Relaxed structures from a DFT study of the asymmetric 48.9° grain boundary (1 -4 0)/(-10 -2 7) (Σ51) in CsCl-type OsAl

They can include metastable forms and reference structures, such as a clean host or a free molecule. Learned potentials proposed many of the starting structures, and made any amorphous part.

A form of the boundary (124 Al and 124 Os atoms), relaxed in r2SCAN:
248
Lattice="8.9927 0 -0.0047 0 12.3593 -0.0081 -1.8512 -5.9183 30.8429" pbc="T T T"
Os 0 6.18 0
Os 2.996 6.167 0.004
Os 5.981 6.172 -0.009
Al 1.504 1.482 0.405
Al 4.498 1.461 0.392
Al 7.482 1.478 0.382
Os 0.002 9.086 0.719
Os 3.007 9.099 0.745
Os 5.985 9.091 0.722
Al 1.497 4.357 1.09
Al 4.517 4.363 1.082
Al 7.475 4.361 1.074
Os -0.013 11.989 1.415
Os 2.999 11.987 1.439
Os 6.014 11.979 1.427
Al 1.503 7.252 1.799
Al 4.495 7.258 1.809
Al 7.489 7.271 1.805
Os -0.019 2.585 2.203
Os 3.01 2.57 2.215
Os 5.992 2.57 2.214
Al 7.484 10.153 2.529
Al 1.494 10.189 2.551
Al 4.515 10.21 2.575
Os -0.025 5.438 2.904
Os 3.01 5.419 2.896
Os 6.013 5.445 2.913
Al 1.461 0.734 3.219
Al 4.564 0.671 3.223
Al 7.47 0.771 3.244
Os 0.007 8.316 3.617
Os 5.994 8.346 3.611
Os 2.98 8.353 3.602
Al 1.468 3.679 4.046
Al 4.536 3.696 4.064
Al 7.471 3.677 4.113
Os -0.049 11.323 4.32
Os 2.984 11.319 4.399
Os 6.085 11.302 4.435
Al 1.564 6.488 4.641
Al 4.507 6.533 4.656
Al 7.432 6.542 4.756
Os 3.056 1.791 4.945
Os -0.055 1.801 5.105
Os 5.98 1.791 5.156
Al 7.542 9.403 5.34
Al 4.463 9.465 5.269
Al 1.432 9.505 5.356
Os 0.026 4.812 5.976
Os 5.89 4.814 5.976
Al 1.498 0.037 6.104
Os 3.018 4.887 6.1
Al 4.51 0.039 6.223
Al 7.535 -0.009 6.387
Os 0.2 7.564 6.455
Al 1.624 2.814 6.599
Os 3.084 7.606 6.553
Os 5.771 7.75 6.636
Al 4.434 2.861 6.833
Al 7.328 2.907 6.919
Os 5.881 10.385 7.138
Os 3.026 10.384 7.216
Al 7.416 6.113 7.518
Al 7.916 9.089 7.91
Os 0.206 1.318 8.055
Os 1.682 6.068 8.081
Os 6.042 0.928 8.319
Al 0.142 3.981 8.331
Os 4.307 5.956 8.27
Os 1.482 8.742 8.323
Al 1.055 -1.031 8.446
Os 2.722 3.698 8.646
Al 2.747 1.216 8.671
Al 4.123 8.53 8.848
Os 4.223 -0.737 8.943
Al 5.104 3.265 9.339
Os 6.465 7.745 9.437
Al 6.33 10.405 9.601
Os 7.51 2.749 9.782
Al 7.032 5.276 9.928
Al 8.058 0.197 10.029
Os -0.275 10.003 10.095
Al -0.021 7.458 10.168
Os 0.632 5.046 10.397
Al 1.038 2.482 10.451
Os 2.536 7.235 10.514
Os 1.591 -0.024 10.619
Al 2.179 9.81 10.734
Al 3.14 4.727 10.915
Os 3.532 2.109 11.016
Os 4.605 9.419 11.218
Al 5.006 6.834 11.332
Al 4.016 -0.415 11.421
Os 5.557 4.245 11.609
Al 6.031 1.715 11.677
Os 6.56 -0.816 11.805
Al 7.069 8.971 11.872
Os 7.551 6.466 12.04
Al 8.061 3.913 12.161
Os -0.455 1.396 12.269
Al 0.072 -1.141 12.405
Os 0.583 8.659 12.492
Al 1.102 6.161 12.622
Os 1.571 3.586 12.731
Al 2.067 1.04 12.912
Al 3.077 8.282 13.028
Os 2.543 -1.54 13.063
Os 3.582 5.764 13.189
Al 4.027 3.19 13.363
Al 5.052 -1.897 13.608
Os 4.585 0.676 13.56
Os 5.558 7.929 13.68
Al 6.067 5.403 13.857
Os 6.546 2.837 13.988
Al 7.075 0.299 14.107
Os 7.563 -2.248 14.195
Al 8.065 7.585 14.327
Os -0.427 5.028 14.447
Al 0.065 2.486 14.558
Os 0.566 -0.064 14.706
Al 1.042 -2.617 14.845
Os 1.583 7.218 14.911
Al 2.069 4.657 15
Os 2.558 2.119 15.193
Al 3.052 -0.425 15.342
Os 3.563 9.39 15.411
Al 4.074 6.846 15.496
Os 4.567 4.302 15.645
Al 5.057 1.764 15.838
Os 5.542 -0.797 15.927
Al 6.084 9.037 15.993
Os 6.56 6.485 16.132
Al 7.06 3.935 16.28
Os 7.553 1.393 16.391
Al -0.94 -1.164 16.511
Os -0.438 8.669 16.643
Al 0.05 6.122 16.732
Os 0.58 3.583 16.85
Al 1.059 1.017 16.981
Os 1.567 -1.508 17.159
Al 2.073 8.318 17.23
Os 2.541 5.745 17.278
Al 3.098 3.231 17.475
Os 3.543 0.657 17.649
Al 4.049 -1.861 17.81
Os 4.582 7.96 17.775
Al 5.059 5.381 17.926
Os 5.555 2.835 18.107
Al 6.024 0.26 18.216
Os 6.543 -2.239 18.346
Al 7.054 7.562 18.433
Os 7.581 5.024 18.569
Al -0.935 2.508 18.677
Os -0.425 -0.045 18.798
Al 0.056 -2.551 18.966
Os 0.565 7.237 19.033
Os 1.568 2.176 19.229
Al 1.095 4.705 19.161
Al 3.11 6.836 19.417
Al 2.12 -0.414 19.506
Os 2.52 -2.998 19.62
Os 3.593 4.312 19.822
Al 3.985 1.693 19.923
Al 4.946 -3.389 20.104
Os 5.535 6.445 20.219
Os 4.59 -0.814 20.324
Os 6.494 1.374 20.441
Al 6.088 3.939 20.388
Os 7.401 -3.582 20.743
Al 7.146 -1.037 20.67
Al -0.932 6.224 20.809
Al 0.093 1.145 20.91
Os -0.384 3.672 21.056
Al 0.796 -3.985 21.237
Os 0.66 -1.324 21.401
Al 2.022 3.156 21.499
Os 2.902 7.158 21.895
Al 3.003 -2.109 21.99
Os 4.403 2.722 22.192
Al 4.379 5.205 22.167
Al 6.071 7.452 22.392
Os 5.644 -2.322 22.515
Al 6.983 2.44 22.507
Os 1.084 5.492 22.519
Os 2.818 0.465 22.568
Os 5.443 0.352 22.757
Os 6.919 5.103 22.783
Al -0.79 -2.669 22.928
Al -0.29 0.308 23.32
Os 4.1 -3.963 23.622
Os 1.244 -3.964 23.7
Al -0.202 3.513 23.919
Al 2.691 3.56 24.005
Os 1.354 -1.329 24.202
Al 5.502 3.607 24.239
Os 4.042 -1.185 24.285
Os 6.925 -1.143 24.383
Al -0.41 6.429 24.451
Al 2.615 6.382 24.615
Os 4.108 1.534 24.738
Al 5.628 6.383 24.734
Os 1.236 1.606 24.862
Os 7.099 1.609 24.862
Al 5.693 -3.084 25.482
Al -0.416 -2.982 25.498
Al 2.663 -3.044 25.569
Os 1.145 4.629 25.682
Os 7.18 4.62 25.733
Os 4.069 4.63 25.893
Al -0.307 -0.121 26.082
Al 2.619 -0.112 26.182
Al 5.561 -0.067 26.197
Os 1.04 -4.881 26.403
Os 4.142 -4.898 26.439
Os 7.175 -4.902 26.519
Al -0.345 2.744 26.726
Al 2.589 2.724 26.774
Al 5.658 2.742 26.792
Os 1.131 -1.926 27.227
Os 4.146 -1.932 27.236
Os 7.118 -1.896 27.221
Al -0.344 5.65 27.594
Al 2.562 5.75 27.615
Al 5.665 5.687 27.619
Os 1.112 0.976 27.925
Os 4.115 1.002 27.942
Os 7.15 0.983 27.934
Al 2.611 -3.789 28.263
Al 5.631 -3.768 28.287
Al -0.359 -3.732 28.309
Os 7.144 3.836 28.635
Os 1.134 3.851 28.624
Os 4.116 3.851 28.624
Al -0.364 -0.85 29.033
Al 2.631 -0.838 29.029
Al 5.622 -0.831 29.039
Os 1.111 -5.558 29.411
Os 4.126 -5.566 29.399
Os 7.139 -5.568 29.423
Al 5.629 2.064 29.748
Al -0.35 2.059 29.764
Al 2.609 2.058 29.756
Os 1.14 -2.67 30.116
Os 4.119 -2.678 30.093
Os 7.124 -2.665 30.119
Al 5.622 4.939 30.433
Al 2.627 4.96 30.446
Al -0.356 4.942 30.456

A form of the boundary (134 Al and 134 Os atoms), relaxed in r2SCAN:
268
Lattice="8.9927 0 -0.0034 0 12.3593 0.0049 1.0863 -0.3742 33.201" pbc="T T T"
Os 4.496 0 0
Os 7.497 0.001 0.004
Al 8.993 7.624 0.343
Al 2.999 7.633 0.354
Al 5.996 7.632 0.358
Os 1.498 2.899 0.71
Os 4.494 2.899 0.715
Os 7.495 2.897 0.715
Al 2.993 10.552 1.104
Al 6.002 10.553 1.109
Al 8.995 10.555 1.109
Os 1.502 5.825 1.458
Os 4.495 5.817 1.46
Os 7.49 5.821 1.46
Al 2.994 1.091 1.817
Al 6.001 1.094 1.823
Al 8.994 1.091 1.82
Os 1.489 8.716 2.165
Os 4.494 8.725 2.17
Os 7.511 8.715 2.166
Al 2.988 3.984 2.522
Al 6.004 3.974 2.521
Al 8.989 3.986 2.516
Os 1.501 11.649 2.925
Os 4.494 11.65 2.916
Os 7.503 11.656 2.922
Al 3.004 6.917 3.287
Al 5.985 6.918 3.28
Al 8.99 6.91 3.284
Os 1.491 2.186 3.635
Os 4.492 2.176 3.631
Os 7.513 2.185 3.649
Al 2.965 9.794 3.972
Al 6.039 9.795 3.951
Al 8.99 9.83 4.008
Os 4.504 5.041 4.311
Os 1.469 5.057 4.326
Os 7.501 5.057 4.34
Al 2.966 0.408 4.774
Al 5.992 0.424 4.756
Al 9.04 0.385 4.782
Os 1.486 8 5.093
Os 4.503 8.038 5.14
Os 7.484 8.006 5.092
Al 2.997 3.252 5.435
Al 6.001 3.268 5.469
Al 8.995 3.285 5.505
Os 4.538 10.892 5.712
Os 1.532 10.91 5.837
Os 7.466 10.951 5.822
Al 2.98 6.137 5.997
Al 6.018 6.155 6.033
Al 8.937 6.149 6.156
Os 4.445 1.475 6.625
Os 7.519 1.494 6.572
Os 1.526 1.541 6.832
Al 8.984 9.117 6.816
Al 3.017 9.142 6.919
Al 6.01 9.166 6.94
Os 1.62 4.367 7.306
Os 4.464 4.446 7.286
Os 7.41 4.479 7.442
Al 3.128 11.872 7.509
Al 9.017 12.043 7.537
Al 5.932 12.01 7.634
Os 1.567 7.203 7.827
Os 4.491 7.064 7.86
Os 7.19 7.241 8.107
Al 5.982 2.552 8.196
Al 8.923 2.751 8.41
Os 7.655 10.371 8.703
Al 3.217 2.717 8.762
Al 9.195 5.504 8.978
Os 1.687 10.297 9.015
Al 1.634 0.611 9.348
Al 9.022 8.342 9.283
Os 3.107 5.335 9.407
Os 5.728 5.256 9.43
Os 4.227 0.394 9.649
Al 2.844 8.037 9.621
Al 4.385 10.229 9.787
Os 5.228 7.646 10.251
Al 6.59 12.201 10.394
Os 5.796 2.559 10.57
Os 7.892 4.227 10.617
Al 7.576 6.81 10.747
Os 6.806 9.458 10.743
Os 9.036 11.759 10.88
Al 8.608 1.875 11.03
Os 1.08 6.753 11.062
Al 1.406 4.189 11.3
Os 4.001 3.897 11.39
Al 0.639 9.368 11.406
Os 2.156 1.722 11.469
Al 2.572 11.512 11.559
Os 3.088 8.987 11.795
Al 3.513 6.442 11.91
Al 4.512 1.155 12.203
Os 5.096 11.031 12.165
Os 5.955 5.882 12.35
Al 5.468 8.457 12.649
Os 7.017 0.895 12.701
Al 6.606 3.434 12.769
Os 8.021 8.147 12.936
Al 7.585 10.738 12.89
Al 8.509 5.592 13.008
Os 9.086 3.086 13.198
Al 0.548 0.549 13.255
Al 1.526 7.817 13.546
Os 1.09 10.409 13.524
Os 2.01 5.274 13.613
Al 2.594 2.771 13.778
Os 3.02 0.172 13.948
Al 3.578 10.013 14.094
Al 4.508 4.862 14.234
Os 3.986 7.4 14.254
Os 5.04 2.33 14.436
Al 5.528 12.149 14.515
Os 6.061 9.644 14.727
Al 6.522 7.07 14.767
Os 7.027 4.572 14.917
Al 7.547 2.007 15.014
Os 8.049 11.821 15.141
Os 9.015 6.726 15.345
Al 8.545 9.261 15.274
Al 0.54 4.2 15.515
Os 1.042 1.647 15.597
Al 1.54 11.458 15.801
Os 2.039 8.9 15.877
Al 2.484 6.324 15.998
Os 3.033 3.814 16.1
Al 3.514 1.258 16.219
Os 4.044 11.091 16.373
Al 4.537 8.542 16.506
Os 5.033 5.999 16.601
Al 5.53 3.456 16.696
Os 6.023 0.907 16.828
Al 6.553 10.741 16.982
Os 7.034 8.184 17.102
Al 7.583 5.674 17.203
Os 8.027 3.099 17.325
Al 8.527 0.54 17.4
Os 9.025 10.351 17.604
Al 9.526 7.799 17.687
Al 1.522 2.737 17.927
Os 1.051 5.272 17.856
Os 2.017 0.177 18.06
Al 2.519 9.992 18.188
Os 3.039 7.426 18.284
Al 3.544 4.928 18.435
Os 4.005 2.354 18.475
Al 4.538 -0.151 18.686
Os 5.027 9.668 18.765
Os 6.081 4.598 18.947
Al 5.558 7.136 18.967
Al 6.488 1.985 19.108
Os 7.046 11.826 19.254
Al 7.472 9.227 19.424
Os 8.057 6.724 19.588
Os 8.976 1.589 19.678
Al 8.541 4.181 19.656
Al 9.518 11.45 19.946
Os 0.981 8.913 20.004
Al 1.557 6.406 20.194
Al 2.481 1.261 20.311
Os 2.045 3.851 20.265
Al 3.46 8.564 20.432
Os 3.05 11.103 20.5
Al 4.598 3.541 20.552
Os 4.111 6.116 20.851
Os 4.971 0.968 21.036
Al 5.554 10.843 20.998
Al 6.554 5.556 21.291
Os 6.979 3.011 21.406
Al 7.495 0.486 21.642
Os 7.911 10.276 21.733
Al 9.428 2.63 21.796
Os 6.066 8.102 21.812
Al 8.661 7.809 21.902
Os 8.986 5.245 22.139
Al 1.458 10.123 22.171
Os 1.031 0.24 22.321
Os 3.261 2.54 22.459
Al 2.49 5.188 22.454
Os 2.174 7.772 22.584
Os 4.27 9.439 22.631
Al 3.477 -0.203 22.808
Os 4.838 4.353 22.951
Al 5.682 1.769 23.414
Al 7.222 3.961 23.581
Os 5.839 11.604 23.553
Os 4.338 6.743 23.772
Os 6.96 6.663 23.795
Al 1.045 3.656 23.918
Al 8.432 11.387 23.853
Os 8.38 1.702 24.187
Al 0.871 6.495 24.223
Al 6.849 9.282 24.44
Os 2.412 1.627 24.498
Al 1.143 9.247 24.792
Al 4.085 9.446 25.006
Os 2.876 4.758 25.095
Os 5.576 4.934 25.342
Os 8.499 4.795 25.375
Al 4.134 -0.012 25.567
Al 1.049 -0.045 25.664
Al 6.939 0.126 25.692
Os 2.657 7.519 25.76
Os 5.602 7.552 25.916
Os 8.446 7.631 25.896
Al 4.057 2.832 26.261
Al 7.049 2.857 26.282
Al 1.083 2.882 26.385
Os 8.541 10.457 26.37
Os 2.548 10.505 26.63
Os 5.622 10.523 26.577
Al 1.13 5.849 27.045
Al 4.048 5.843 27.169
Al 7.086 5.862 27.204
Os 2.6 1.048 27.379
Os 8.535 1.089 27.365
Os 5.529 1.106 27.49
Al 1.071 8.713 27.696
Al 4.066 8.73 27.732
Al 7.069 8.746 27.766
Os 2.582 3.993 28.109
Os 5.564 3.961 28.062
Os 8.58 3.999 28.108
Al 1.026 11.613 28.42
Al 4.074 11.575 28.446
Al 7.1 11.59 28.428
Os 2.565 6.941 28.862
Os 8.597 6.942 28.875
Os 5.562 6.957 28.89
Al 1.076 2.168 29.194
Al 7.101 2.204 29.229
Al 4.027 2.203 29.25
Os 2.553 9.814 29.553
Os 5.574 9.822 29.571
Os 8.576 9.812 29.566
Al 1.076 5.088 29.917
Al 4.082 5.08 29.921
Al 7.062 5.081 29.915
Os 2.563 0.342 30.279
Os 5.573 0.348 30.286
Os 8.566 0.349 30.276
Al 1.077 8.012 30.686
Al 4.062 8.024 30.68
Al 7.078 8.014 30.679
Os 2.556 3.283 31.036
Os 5.573 3.273 31.032
Os 8.577 3.282 31.037
Al 1.072 10.907 31.382
Al 4.066 10.905 31.378
Al 7.072 10.907 31.384
Os 2.577 6.177 31.742
Os 5.571 6.181 31.742
Os 8.565 6.173 31.744
Al 1.072 1.443 32.093
Al 4.065 1.445 32.092
Al 7.073 1.446 32.098
Os 2.571 9.101 32.487
Os 5.573 9.1 32.487
Os 8.568 9.099 32.491
Al 4.07 4.367 32.843
Al 7.068 4.366 32.847
Al 10.066 4.375 32.855
Os 2.569 -0.362 33.193

A form of the boundary (132 Al and 132 Os atoms), relaxed in r2SCAN:
264
Lattice="8.9927 0 0.0004 0 12.3593 -0.0065 1.3037 -0.3326 32.7082" pbc="T T T"
Os 1.503 0.003 -0.003
Os 4.496 0 0
Os 7.492 12.34 0.003
Al 8.995 7.625 0.349
Al 2.996 7.635 0.358
Al 5.996 7.635 0.364
Os 1.494 2.889 0.699
Os 4.494 2.892 0.705
Os 7.499 2.891 0.705
Al 2.989 10.562 1.115
Al 5.997 10.562 1.125
Al 8.998 10.574 1.12
Os 1.501 5.82 1.449
Os 4.494 5.814 1.455
Os 7.493 5.816 1.455
Al 2.993 1.096 1.822
Al 6.002 1.089 1.826
Al 8.991 1.086 1.816
Os 1.485 8.729 2.167
Os 4.489 8.731 2.169
Os 7.517 8.724 2.167
Al 2.98 3.963 2.511
Al 6.006 3.964 2.504
Al 9.001 3.973 2.506
Os 1.497 11.667 2.95
Os 4.485 11.657 2.929
Os 7.506 11.66 2.943
Al 2.996 6.916 3.269
Al 6.001 6.924 3.264
Al 8.992 6.904 3.271
Os 4.503 2.169 3.636
Os 1.476 2.158 3.652
Os 7.513 2.18 3.65
Al 2.953 9.81 3.984
Al 6.048 9.8 3.95
Al 8.99 9.843 4.02
Os 1.475 5.042 4.324
Os 4.508 5.045 4.28
Os 7.506 5.044 4.314
Al 3 0.435 4.815
Al 6.009 0.425 4.772
Al 8.978 0.401 4.843
Os 1.483 7.998 5.067
Os 4.512 8.04 5.098
Os 7.5 8.006 5.097
Al 3.001 3.243 5.401
Al 5.994 3.279 5.44
Al 8.987 3.264 5.513
Os 4.551 10.903 5.712
Os 1.495 10.948 5.853
Os 7.451 10.923 5.882
Al 3.023 6.129 5.969
Al 6.011 6.142 5.99
Al 8.947 6.122 6.107
Os 7.424 1.549 6.659
Os 1.542 1.506 6.789
Os 4.492 1.614 6.771
Al 3.014 9.151 6.841
Al 8.988 9.151 6.835
Al 5.97 9.13 6.949
Os 1.657 4.371 7.268
Os 4.511 4.37 7.339
Os 7.298 4.416 7.439
Al 3.171 11.895 7.456
Al 5.96 12.02 7.62
Al 8.884 12.001 7.644
Os 4.523 7.079 7.817
Os 1.604 7.193 7.774
Os 7.315 7.186 7.956
Al 8.965 2.769 8.338
Os 3.086 2.807 8.789
Al 5.91 2.659 8.868
Al 9.154 5.509 8.863
Os 7.462 10.145 8.933
Os 1.678 10.241 8.869
Al 1.698 0.616 9.192
Al 9.063 8.312 9.212
Os 3.061 5.367 9.269
Os 5.682 5.452 9.449
Os 4.355 0.6 9.508
Al 3.05 8.105 9.472
Al 4.31 10.453 9.523
Os 5.727 8.414 9.783
Os 7.783 4.126 10.341
Al 6.626 12.189 10.272
Al 7.638 6.802 10.576
Os 9.061 11.745 10.613
Al 8.7 1.856 10.833
Os 1.241 6.774 10.865
Al 1.497 4.161 11.061
Os 2.266 1.739 11.241
Al 0.819 9.374 11.225
Os 4.13 3.872 11.329
Al 2.606 11.551 11.385
Al 3.704 6.43 11.626
Os 3.245 9.033 11.618
Al 4.701 1.293 11.942
Os 5.09 11.073 11.92
Os 6.1 5.885 12.163
Al 5.684 8.507 12.28
Al 6.575 3.379 12.421
Os 7.171 0.836 12.526
Al 7.628 10.67 12.573
Os 8.168 8.119 12.695
Al 8.647 5.573 12.782
Os 9.135 3.082 12.94
Al 0.685 0.565 13.051
Al 1.668 7.823 13.336
Os 1.17 10.429 13.319
Os 2.143 5.286 13.355
Al 2.679 2.784 13.539
Os 3.143 0.215 13.696
Os 4.151 7.432 13.942
Al 3.684 10.031 13.903
Al 4.617 4.873 13.995
Os 5.145 2.35 14.188
Al 5.615 12.142 14.276
Os 6.184 9.634 14.443
Al 6.645 7.079 14.538
Os 7.137 4.553 14.64
Al 7.654 2.019 14.784
Os 8.152 11.801 14.877
Al 8.65 9.251 15.043
Os 9.147 6.722 15.129
Al 0.663 4.212 15.241
Os 1.157 1.659 15.367
Os 2.152 8.905 15.649
Al 1.664 11.484 15.572
Al 2.63 6.353 15.737
Os 3.157 3.834 15.849
Al 3.625 1.276 15.988
Al 4.647 8.54 16.236
Os 4.164 11.103 16.151
Os 5.149 6.005 16.354
Al 5.651 3.47 16.472
Os 6.134 0.907 16.557
Al 6.673 10.734 16.72
Os 7.141 8.176 16.859
Al 7.668 5.657 16.971
Al 8.634 0.525 17.136
Os 8.146 3.104 17.059
Os 9.141 10.35 17.341
Al 9.635 7.798 17.467
Os 1.151 5.287 17.579
Al 1.648 2.759 17.665
Os 2.146 0.208 17.831
Al 2.644 9.99 17.924
Os 3.161 7.457 18.068
Al 3.653 4.931 18.17
Os 4.114 2.376 18.265
Al 4.682 -0.132 18.432
Os 5.152 9.659 18.52
Al 5.68 7.136 18.713
Al 6.614 1.979 18.805
Os 6.147 4.577 18.766
Os 7.155 11.795 19.012
Al 7.619 9.226 19.169
Os 9.128 1.581 19.389
Al 8.629 4.186 19.372
Os 8.155 6.724 19.353
Al 9.613 11.445 19.657
Os 1.163 8.927 19.768
Al 1.651 6.436 19.926
Os 2.13 3.891 20.013
Al 2.67 1.34 20.135
Os 3.127 11.174 20.182
Al 3.723 8.631 20.287
Al 4.614 3.502 20.428
Os 4.198 6.125 20.545
Os 5.208 0.937 20.788
Al 5.597 10.717 20.766
Os 7.053 2.976 21.09
Al 6.594 5.579 21.082
Al 7.692 0.459 21.323
Os 6.168 8.138 21.379
Al 9.479 2.636 21.483
Os 8.032 10.27 21.467
Al 8.801 7.849 21.647
Os 9.057 5.236 21.843
Al 1.598 10.153 21.875
Os 1.237 0.264 22.095
Al 2.66 5.208 22.132
Al 3.672 -0.18 22.436
Os 2.515 7.884 22.367
Os 4.571 3.596 22.925
Al 5.988 1.556 23.185
Al 7.248 3.904 23.236
Os 5.943 11.41 23.2
Os 4.616 6.557 23.259
Os 7.237 6.642 23.439
Al 1.235 3.697 23.496
Al 8.6 11.393 23.516
Os 8.62 1.768 23.839
Os 2.836 1.864 23.775
Al 1.143 6.501 23.845
Al 4.388 9.35 23.84
Os 7.212 9.203 23.919
Al 1.333 9.241 24.37
Os 2.983 4.824 24.752
Os 8.694 4.817 24.934
Os 5.775 4.931 24.891
Al 1.414 0.009 25.063
Al 4.338 -0.01 25.088
Al 7.127 0.115 25.252
Os 3 7.594 25.269
Os 5.787 7.639 25.369
Os 8.641 7.639 25.44
Al 4.328 2.88 25.759
Al 1.31 2.859 25.873
Al 7.284 2.859 25.867
Os 5.806 10.395 25.937
Os 8.756 10.503 25.919
Os 2.874 10.461 26.049
Al 1.351 5.888 26.601
Al 4.287 5.868 26.718
Al 7.275 5.88 26.739
Os 2.847 1.087 26.826
Os 8.803 1.061 26.854
Os 5.747 1.107 26.996
Al 1.311 8.746 27.195
Al 4.304 8.73 27.268
Al 7.297 8.767 27.307
Os 2.798 4.004 27.611
Os 5.786 3.969 27.61
Os 8.815 4.012 27.641
Al 1.32 11.608 27.865
Al 4.289 11.585 27.936
Al 7.298 11.574 27.893
Os 2.792 6.965 28.394
Os 5.79 6.964 28.428
Os 8.823 6.968 28.384
Al 1.308 2.167 28.688
Al 7.345 2.199 28.724
Al 4.25 2.21 28.758
Os 2.785 9.83 29.058
Os 5.795 9.84 29.072
Os 8.822 9.851 29.056
Al 1.306 5.105 29.437
Al 4.297 5.086 29.444
Al 7.302 5.093 29.439
Os 2.792 0.349 29.765
Os 8.801 0.342 29.758
Os 5.813 0.353 29.779
Al 1.297 8.036 30.202
Al 4.292 8.046 30.204
Al 7.318 8.046 30.197
Os 2.781 3.285 30.541
Os 5.809 3.278 30.539
Os 8.813 3.281 30.541
Al 1.307 10.924 30.892
Al 4.296 10.92 30.882
Al 7.305 10.914 30.886
Os 2.805 6.194 31.253
Os 5.804 6.196 31.253
Os 8.797 6.19 31.259
Al 1.299 1.435 31.588
Al 4.301 1.448 31.583
Al 7.309 1.447 31.593
Os 2.799 9.119 32.003
Os 5.804 9.118 32.003
Os 8.803 9.12 32.009
Al 4.302 4.374 32.344
Al 7.302 4.374 32.35
Al 1.303 4.385 32.359
